Relaxed surfaces of Zr3Ta3C (Fd-3m)

Miller indices refer to the conventional cell with roughly a = 12.5 Å. A slab's termination, or an adsorbate's site, needn't be the most stable one. Unless it was free, the lattice is the bulk crystal's, which may come from another functional.

A (221) slab (20 C, 60 Ta and 60 Zr atoms), relaxed in PBEsol with the first 64 atoms held:
140
Lattice="8.8983 0 0 0 26.6949 0 0 0 27.591" pbc="T T F"
C 0 1.483 11.702
C 4.449 1.483 11.702
Zr 0.563 9.828 11.708
Zr 3.886 9.828 11.708
Ta 0 14.831 11.702
Ta 4.449 14.831 11.702
Zr 5.013 19.833 11.695
Zr 8.335 19.833 11.695
Zr 6.674 0.751 11.96
Ta 6.674 22.253 12.231
Zr 2.225 12.596 12.492
Ta 5.198 12.364 12.574
Ta 8.15 12.364 12.574
Ta 2.225 21.255 12.584
Zr 5.013 3.52 12.743
Zr 8.335 3.52 12.743
Ta 2.225 5.191 12.75
C 6.674 5.191 12.75
Zr 5.013 6.862 12.757
Zr 8.335 6.862 12.757
Ta 2.225 18.538 12.75
C 6.674 18.538 12.75
Ta 2.225 15.822 12.916
Ta 5.198 24.713 12.927
Ta 8.15 24.713 12.927
Zr 2.225 24.48 13.009
Ta 6.674 14.823 13.269
Zr 6.674 9.63 13.54
Zr 0.563 0.554 13.792
Zr 3.886 0.554 13.792
C 0 8.898 13.799
C 4.449 8.898 13.799
Zr 5.013 17.243 13.806
Zr 8.335 17.243 13.806
Ta 0 22.246 13.799
Ta 4.449 22.246 13.799
Zr 2.225 8.166 14.058
Ta 2.225 2.973 14.328
Zr 6.674 20.011 14.589
Ta 6.674 1.975 14.681
Ta 0.749 19.779 14.671
Ta 3.7 19.779 14.671
Zr 0.563 10.935 14.841
Zr 3.886 10.935 14.841
C 2.225 12.606 14.848
Ta 6.674 12.606 14.848
C 2.225 25.953 14.848
Ta 6.674 25.953 14.848
Zr 0.563 14.277 14.854
Zr 3.886 14.277 14.854
Ta 0.749 5.433 15.024
Ta 3.7 5.433 15.024
Ta 6.674 23.237 15.014
Zr 6.674 5.2 15.106
Ta 2.225 22.239 15.367
Zr 2.225 17.045 15.638
Ta 0 2.966 15.896
Ta 4.449 2.966 15.896
Zr 5.013 7.969 15.889
Zr 8.335 7.969 15.889
C 0 16.314 15.896
C 4.449 16.314 15.896
Zr 0.563 24.658 15.903
Zr 3.886 24.658 15.903
Zr 5.035 4.966 7.824
Zr 8.312 4.966 7.824
Ta 6.674 7.486 8.044
Ta 2.225 6.321 8.371
Ta 2.224 3.559 8.612
C 6.674 3.7 8.632
Ta 5.277 9.858 8.664
Ta 8.071 9.858 8.664
Zr 2.225 9.604 9.016
Ta 4.454 7.416 9.605
Ta 8.893 7.416 9.605
Zr 5.085 2.496 9.751
Zr 8.262 2.496 9.751
Zr 0.562 12.367 9.807
Zr 3.888 12.368 9.807
Zr 2.225 19.612 9.868
Ta 2.224 14.911 10.088
Ta 0.76 4.901 10.431
Ta 3.689 4.901 10.431
Zr 6.674 5.242 10.481
Ta 6.674 13.847 10.469
C 2.223 21.567 10.461
Ta 6.674 11.112 10.641
C 2.225 11.12 10.666
C 2.225 24.586 10.673
Ta 6.674 24.677 10.674
Ta 6.674 8.419 10.805
Ta 0.79 17.264 10.794
Ta 3.661 17.264 10.796
Zr 0.6 23.04 10.758
Zr 3.848 23.039 10.759
Zr 0.625 26.198 10.815
Zr 3.824 26.198 10.815
Ta 2.225 7.385 11.115
Zr 6.674 17.038 11.082
Zr 2.225 2.256 11.433
Zr 6.674 15.664 16.08
Ta 6.674 10.423 16.405
Zr 2.225 0.711 16.601
Ta 2.225 9.399 16.742
Ta 5.208 0.46 16.833
Ta 8.14 0.46 16.833
Zr 5.07 18.344 16.811
Zr 8.278 18.344 16.811
C 6.674 19.947 16.919
Ta 2.224 20.001 16.935
Zr 4.985 21.664 16.871
Zr 8.362 21.664 16.871
Ta 2.225 6.725 16.969
C 6.674 6.692 16.98
Zr 2.225 12.437 17.084
Ta 2.225 3.977 17.165
Ta 5.324 12.975 17.204
Ta 8.022 12.975 17.203
Ta 6.674 2.893 17.592
Zr 6.674 24.461 17.688
Zr 4.984 5.486 17.865
Zr 8.363 5.486 17.865
Ta 0.006 10.438 17.921
Ta 4.443 10.438 17.921
C 0.021 23.664 17.961
C 4.428 23.663 17.961
Zr 2.224 23.021 18.115
Zr 6.674 8.302 18.563
Zr 0.612 2.137 18.929
Zr 3.838 2.136 18.928
Ta 0.793 8.022 18.904
Ta 3.656 8.022 18.904
Zr 0.627 25.64 18.865
Zr 3.822 25.64 18.865
C 2.225 0.562 18.954
Ta 6.674 11.483 19.017
Ta 6.674 0.553 19.08
C 2.226 3.617 19.28
Ta 2.224 10.282 19.452
Zr 2.224 5.592 19.802

A (531) slab (20 C, 60 Ta and 60 Zr atoms), relaxed in PBEsol with the first 55 atoms held:
140
Lattice="15.4123 0 0 -2.5687 15.1968 0 0 0 26.3307" pbc="T T F"
Zr 6.747 9.929 11.252
Zr 11.234 0.926 11.535
Zr 0.959 4.713 11.528
Ta 5.989 4.482 11.565
C 1.284 0.217 11.66
C 8.991 0.217 11.66
Ta 0 7.815 11.66
C 7.706 7.815 11.66
Zr -0.959 10.918 11.791
Ta 9.423 11.149 11.754
Zr 4.178 14.705 11.784
Zr 8.665 5.702 12.067
Zr 14.453 0.498 12.322
Zr 8.357 2.385 12.329
Ta 13.696 5.797 12.281
Ta 2.569 7.386 12.449
Ta 11.979 12.445 12.46
Zr 1.918 12.377 12.585
Ta 5.137 2.171 12.723
C 12.844 2.171 12.723
Ta 3.853 9.769 12.723
Ta 11.559 9.769 12.723
Zr 5.788 7.161 12.861
Ta 11.139 7.093 12.986
Ta 5.137 12.153 12.997
Zr 1.918 1.957 13.117
Zr 11.234 3.844 13.124
Ta 9.423 13.742 13.165
Zr -0.959 13.836 13.379
Zr 3.528 4.834 13.662
Ta 13.696 8.389 13.692
Zr 8.665 8.62 13.655
C 1.284 4.125 13.787
C 8.991 4.125 13.787
C 0 11.723 13.787
Ta 7.706 11.723 13.787
Zr 14.453 3.416 13.911
Zr 6.747 14.826 13.918
Ta 1.717 15.057 13.881
Zr 0.959 9.61 14.194
Zr 6.747 4.405 14.45
Ta 5.989 9.705 14.408
Zr 0.651 6.293 14.457
Ta 6.842 1.156 14.587
Ta 10.275 11.293 14.576
Zr 12.193 1.088 14.712
C 5.137 6.079 14.85
Ta 12.844 6.079 14.85
Ta 3.853 13.677 14.85
Ta 11.559 13.677 14.85
Zr 13.494 11.069 14.988
Ta 0 0.864 15.124
Ta 3.433 11.001 15.113
Zr 9.624 5.864 15.244
Zr 3.528 7.752 15.251
Ta 9.523 3.365 7.655
Ta 11.811 4.656 8.199
Zr 11.561 7.97 8.198
Ta 2.404 9.852 8.518
Ta 3.61 1.794 8.612
Ta 11.589 1.871 8.559
Zr 1.929 4.385 8.591
C 10.293 9.576 8.743
Ta 8.647 14.492 8.73
Ta 5.013 4.272 8.814
Ta 9.441 5.877 8.773
Zr 3.208 14.497 8.842
Zr -0.541 9.52 9.033
Zr 8.639 11.16 8.995
Zr -0.939 5.951 9.333
Ta 13.668 0.442 9.362
Zr 8.806 0.93 9.542
Ta 7.716 3.934 9.54
Ta 1.703 7.337 9.518
C -1.265 11.584 9.535
Zr 0.925 12.24 9.546
C 0.006 3.892 9.574
C 6.535 11.462 9.709
Zr 11.92 10.877 9.767
Zr 6.734 6.919 9.857
Ta 5.919 1.867 10.043
Zr 0.91 1.818 10.071
Ta 4.195 8.629 10.198
Zr 4.212 11.731 10.163
Zr -1.88 13.673 10.28
Ta 10.292 3.481 10.353
Ta 11.54 5.889 10.543
Zr 9.621 8.433 10.54
Ta 10.243 13.477 10.514
Ta 3.813 5.907 10.585
C 2.565 13.461 10.552
Zr 13.485 3.198 10.695
Ta 12.873 8.262 10.786
Ta 3.406 3.167 10.862
Zr 7.099 13.295 10.935
Ta 1.697 9.881 11.047
Zr 0.955 15.183 11.01
Ta 4.32 2.454 15.327
Zr 9.305 2.6 15.465
Zr 0.956 12.563 15.683
Zr 11.234 8.753 15.839
C 10.295 0.443 15.916
Zr 6.774 7.264 15.885
C 8.961 8.053 15.934
Ta 5.953 12.257 15.898
Ta 2.577 0.395 15.952
Zr 1.528 3.461 16
Ta 11.966 3.801 15.986
C 1.317 7.967 16.012
Zr 8.739 13.52 16.241
Zr -0.932 8.318 16.512
Zr 8.105 10.12 16.464
C 9.794 11.436 16.615
Zr 4.559 5.056 16.733
Ta -1.745 13.584 16.67
Ta 5.212 0.015 16.794
Ta 14.469 5.131 16.812
Ta 14.082 2.381 16.941
Ta 6.504 2.505 16.972
Ta 5.034 9.823 16.986
C 12.926 9.926 16.993
Zr 5.812 15.178 16.975
Zr 1.889 9.799 17.201
Ta 11.235 14.913 17.295
Ta 7.702 4.797 17.366
Zr 1.693 6.265 17.436
Ta 11.984 6.333 17.457
Zr 11.617 11.626 17.541
Zr 11.171 1.477 17.721
C 2.735 4.257 17.68
Zr 3.467 12.475 17.677
Ta 0.809 0.883 17.918
Zr 9.147 7.341 17.934
Zr -0.77 11.128 17.913
Ta 10.171 4.387 18.011
C 1.33 11.895 17.953
Zr 3.546 2.289 18.147
Zr 0.624 13.916 18.447
Ta 8.528 2.389 18.585
Ta 12.793 4.027 18.667

A (211) slab (16 C, 48 Ta and 48 Zr atoms), relaxed in PBEsol with the first 43 atoms held:
112
Lattice="8.8983 0 0 0 21.7963 0 0 0 27.193" pbc="T T F"
Zr 5.013 1.368 11.678
Zr 8.335 1.368 11.678
Zr 5.013 17.715 11.678
Zr 8.335 17.715 11.678
Ta 5.198 8.776 11.785
Ta 8.15 8.776 11.785
Ta 2.225 16.042 11.773
Zr 2.225 3.185 11.987
Zr 2.225 8.634 11.987
Ta 2.225 0 12.637
C 6.674 0 12.637
Ta 6.674 6.366 12.637
C 2.225 10.898 12.637
Ta 6.674 10.898 12.637
Ta 6.674 15.43 12.637
Zr 2.225 13.163 13.288
Zr 2.225 18.612 13.288
Ta 2.225 5.755 13.502
Ta 5.198 13.02 13.489
Ta 8.15 13.02 13.489
Zr 5.013 4.081 13.597
Zr 8.335 4.081 13.597
Zr 5.013 20.428 13.597
Zr 8.335 20.428 13.597
Ta 0 7.265 13.922
Ta 4.449 7.265 13.922
C 0 18.164 13.922
C 4.449 18.164 13.922
Zr 0.563 10.45 14.247
Zr 3.886 10.45 14.247
Zr 0.563 15.899 14.247
Zr 3.886 15.899 14.247
Ta 6.674 8.776 14.342
Ta 0.749 1.511 14.354
Ta 3.7 1.511 14.354
Zr 6.674 1.368 14.556
Zr 6.674 17.715 14.556
Ta 2.225 3.633 15.206
C 6.674 3.633 15.206
Ta 2.225 8.165 15.206
C 2.225 14.531 15.206
Ta 6.674 14.531 15.206
Ta 2.225 20.897 15.206
Ta 6.674 20.939 7.585
Ta 2.225 20.303 8.46
Zr 5.045 18.77 8.683
Zr 8.303 18.77 8.683
Ta 4.553 0.049 8.793
Ta 8.795 0.049 8.793
Ta 6.674 1.512 9.08
Ta 0.832 15.969 9.18
Ta 3.617 15.969 9.18
Zr 0.434 3.103 9.275
Zr 4.015 3.103 9.275
Zr 6.674 15.979 9.629
Ta 2.225 0.939 10.016
Ta 2.225 13.702 9.999
Ta 6.674 7.138 10.107
Ta 2.225 18.126 10.062
C 6.674 18.178 10.103
Zr 6.674 3.972 10.829
Zr 6.674 20.477 10.764
Ta 6.674 13.031 10.917
Ta 0.757 20.301 10.89
Ta 3.692 20.301 10.89
Zr 0.254 5.904 11.009
Zr 4.195 5.904 11.009
Zr 0.607 11.433 11.182
Zr 3.842 11.433 11.182
C 0.01 3.646 11.325
C 4.439 3.646 11.325
Ta 0.01 14.539 11.345
Ta 4.439 14.539 11.345
C 2.225 6.409 11.547
Zr 6.674 5.908 15.814
Zr 6.674 11.342 15.815
Ta 0.762 5.813 16.113
Ta 3.687 5.813 16.113
Zr 0.595 13.144 16.092
Zr 3.854 13.144 16.092
Ta 6.674 20.27 16.106
Zr 0.303 18.608 16.168
Zr 4.146 18.608 16.168
Ta 4.486 0.024 16.539
Ta 8.862 0.024 16.539
C 0.031 10.944 16.47
C 4.418 10.944 16.47
Zr 5.03 3.2 16.746
Zr 8.318 3.2 16.746
Zr 4.984 8.628 16.755
Zr 8.364 8.628 16.755
Ta 5.265 15.889 16.941
Ta 8.082 15.889 16.941
Zr 2.225 16.144 16.879
Ta 2.225 1.533 16.967
Zr 2.225 10.496 16.974
C 2.225 18.445 17.136
C 6.674 7.282 17.736
Ta 6.674 18.002 17.71
Ta 2.225 7.354 17.808
Ta 6.674 0.918 17.923
Zr 2.225 20.441 18.101
Zr 2.225 4.19 18.295
Zr 5.082 5.904 18.582
Zr 8.265 5.904 18.582
Ta 5.341 20.32 18.613
Ta 8.006 20.32 18.613
C 4.485 3.735 18.989
C 8.862 3.735 18.989
Zr 0.419 1.609 19.215
Zr 4.031 1.609 19.215
Zr 6.674 3.37 19.442
